Relaxed structures from a DFT study of HCOOH adsorbed on Rh(111) precovered with 4.0 C per nm²

They can include metastable forms and reference structures, such as a clean host or a free molecule. Learned potentials proposed many of the starting structures, and made any amorphous part.

A slab (C5H2O2Rh64), relaxed in rev-vdW-DF2 with the first 32 atoms held:
73
Lattice="10.7803 0 0 -5.3901 9.336 0 0 0 25" pbc="T T F"
Rh 0 1.556 6
Rh 2.695 1.556 6
Rh 5.39 1.556 6
Rh 8.085 1.556 6
Rh -1.347 3.89 6
Rh 1.347 3.89 6
Rh 4.043 3.89 6
Rh 6.738 3.89 6
Rh -2.695 6.224 6
Rh 0 6.224 6
Rh 2.695 6.224 6
Rh 5.39 6.224 6
Rh -4.043 8.558 6
Rh -1.348 8.558 6
Rh 1.348 8.558 6
Rh 4.043 8.558 6
Rh 1.347 0.778 8.2
Rh 4.043 0.778 8.2
Rh 6.738 0.778 8.2
Rh 9.433 0.778 8.2
Rh 0 3.112 8.2
Rh 2.695 3.112 8.2
Rh 5.39 3.112 8.2
Rh 8.085 3.112 8.2
Rh -1.347 5.446 8.2
Rh 1.347 5.446 8.2
Rh 4.043 5.446 8.2
Rh 6.738 5.446 8.2
Rh -2.695 7.78 8.2
Rh 0 7.78 8.2
Rh 2.695 7.78 8.2
Rh 5.39 7.78 8.2
Rh 8.078 0 10.345
Rh 1.342 2.337 10.35
Rh 5.382 4.671 10.346
Rh -1.351 7.004 10.349
Rh 0.002 0.003 10.367
Rh -1.345 2.328 10.369
Rh 4.044 2.337 10.366
Rh 6.724 2.331 10.379
Rh -2.694 4.67 10.369
Rh -0.013 4.666 10.378
Rh 2.698 4.667 10.389
Rh -4.041 6.997 10.367
Rh 1.353 7.002 10.39
Rh 4.02 6.995 10.402
Rh -2.709 9.333 10.381
Rh 0.003 9.33 10.366
Rh 5.356 1.542 12.529
Rh -1.38 3.876 12.531
Rh -4.071 8.547 12.532
Rh -0.04 1.538 12.607
Rh 2.743 1.533 12.616
Rh 8.08 1.624 12.614
Rh 1.337 3.946 12.601
Rh 4.016 3.863 12.598
Rh 6.788 3.868 12.615
Rh -2.734 6.206 12.603
Rh 0.036 6.203 12.604
Rh 2.66 6.209 12.646
Rh 5.395 6.287 12.607
Rh 4.092 8.545 12.601
Rh -1.354 8.624 12.617
Rh 1.305 8.553 12.598
C 8.08 0.011 13.602
C 1.341 2.339 13.602
C 5.389 4.671 13.604
C -1.356 7.007 13.605
H 4.539 7.339 14.721
O 2.47 6.101 14.797
C 3.157 6.507 15.739
O 4.279 7.176 15.685
H 2.834 6.31 16.774

A slab (C5H2O2Rh64), relaxed in rev-vdW-DF2 with the first 32 atoms held:
73
Lattice="10.7803 0 0 -5.3901 9.336 0 0 0 25" pbc="T T F"
Rh 0 1.556 6
Rh 2.695 1.556 6
Rh 5.39 1.556 6
Rh 8.085 1.556 6
Rh -1.347 3.89 6
Rh 1.347 3.89 6
Rh 4.043 3.89 6
Rh 6.738 3.89 6
Rh -2.695 6.224 6
Rh 0 6.224 6
Rh 2.695 6.224 6
Rh 5.39 6.224 6
Rh -4.043 8.558 6
Rh -1.348 8.558 6
Rh 1.348 8.558 6
Rh 4.043 8.558 6
Rh 1.347 0.778 8.2
Rh 4.043 0.778 8.2
Rh 6.738 0.778 8.2
Rh 9.433 0.778 8.2
Rh 0 3.112 8.2
Rh 2.695 3.112 8.2
Rh 5.39 3.112 8.2
Rh 8.085 3.112 8.2
Rh -1.347 5.446 8.2
Rh 1.347 5.446 8.2
Rh 4.043 5.446 8.2
Rh 6.738 5.446 8.2
Rh -2.695 7.78 8.2
Rh 0 7.78 8.2
Rh 2.695 7.78 8.2
Rh 5.39 7.78 8.2
Rh 4.038 2.336 10.347
Rh 9.429 2.336 10.346
Rh -1.356 7.007 10.348
Rh 4.04 7.007 10.348
Rh 8.093 0 10.367
Rh 1.343 2.345 10.381
Rh 6.734 2.345 10.379
Rh -2.689 4.667 10.366
Rh -0.001 4.665 10.368
Rh 2.701 4.667 10.369
Rh 5.389 4.663 10.366
Rh -4.047 7.024 10.397
Rh 1.343 7.015 10.379
Rh -5.385 9.332 10.393
Rh -2.695 9.335 10.392
Rh -0.003 9.333 10.367
Rh 1.343 3.928 12.532
Rh 6.734 3.922 12.531
Rh 1.343 8.595 12.529
Rh 0.035 1.537 12.612
Rh 2.644 1.538 12.606
Rh 5.434 1.527 12.618
Rh 8.027 1.53 12.618
Rh -1.351 3.931 12.602
Rh 4.039 3.933 12.607
Rh -2.748 6.185 12.603
Rh 0.046 6.191 12.613
Rh 2.634 6.194 12.612
Rh 5.429 6.184 12.596
Rh -1.337 8.595 12.597
Rh 4.026 8.597 12.598
Rh -4.046 8.597 12.651
C 4.037 2.339 13.608
C 9.423 2.342 13.611
C -1.352 7 13.597
C 4.035 6.999 13.595
H 1.302 1.377 14.706
O -4.042 8.313 14.785
O 1.317 1.077 15.674
C -4.05 9.108 15.731
H -4.037 8.726 16.764

A slab (C5H2O2Rh64), relaxed in rev-vdW-DF2 with the first 32 atoms held:
73
Lattice="10.7803 0 0 -5.3901 9.336 0 0 0 25" pbc="T T F"
Rh 0 1.556 6
Rh 2.695 1.556 6
Rh 5.39 1.556 6
Rh 8.085 1.556 6
Rh -1.347 3.89 6
Rh 1.347 3.89 6
Rh 4.043 3.89 6
Rh 6.738 3.89 6
Rh -2.695 6.224 6
Rh 0 6.224 6
Rh 2.695 6.224 6
Rh 5.39 6.224 6
Rh -4.043 8.558 6
Rh -1.348 8.558 6
Rh 1.348 8.558 6
Rh 4.043 8.558 6
Rh 1.347 0.778 8.2
Rh 4.043 0.778 8.2
Rh 6.738 0.778 8.2
Rh 9.433 0.778 8.2
Rh 0 3.112 8.2
Rh 2.695 3.112 8.2
Rh 5.39 3.112 8.2
Rh 8.085 3.112 8.2
Rh -1.347 5.446 8.2
Rh 1.347 5.446 8.2
Rh 4.043 5.446 8.2
Rh 6.738 5.446 8.2
Rh -2.695 7.78 8.2
Rh 0 7.78 8.2
Rh 2.695 7.78 8.2
Rh 5.39 7.78 8.2
Rh 4.04 2.335 10.346
Rh 8.08 4.675 10.345
Rh 4.039 7.002 10.341
Rh 2.693 0.002 10.382
Rh 5.382 0.005 10.363
Rh 1.351 2.34 10.36
Rh 6.74 2.341 10.374
Rh 9.426 2.337 10.363
Rh -0.005 4.676 10.365
Rh 2.701 4.665 10.377
Rh 5.388 4.667 10.379
Rh -1.355 7 10.369
Rh 1.348 7.007 10.369
Rh 6.725 7.005 10.389
Rh -5.38 9.322 10.395
Rh 2.691 9.332 10.362
Rh 8.087 1.522 12.541
Rh -0.014 1.574 12.544
Rh 1.306 3.905 12.543
Rh 2.619 1.531 12.59
Rh 5.442 1.552 12.602
Rh -1.279 3.849 12.602
Rh 4.024 3.924 12.605
Rh 6.718 3.865 12.602
Rh 2.65 6.182 12.604
Rh 5.403 6.216 12.588
Rh -2.72 6.273 12.593
Rh -1.388 8.554 12.649
Rh 4.03 8.634 12.596
Rh 0.022 6.185 12.662
Rh -4.021 8.594 12.659
Rh 1.366 8.607 12.657
C 4.026 2.317 13.586
C -2.676 4.673 13.587
C 4.02 7.014 13.594
C -0.003 7.786 13.675
H 10.285 0.389 14.646
O -3.845 8.452 14.808
O 10.552 0.3 15.622
C -4.524 8.927 15.724
H -4.218 8.769 16.77
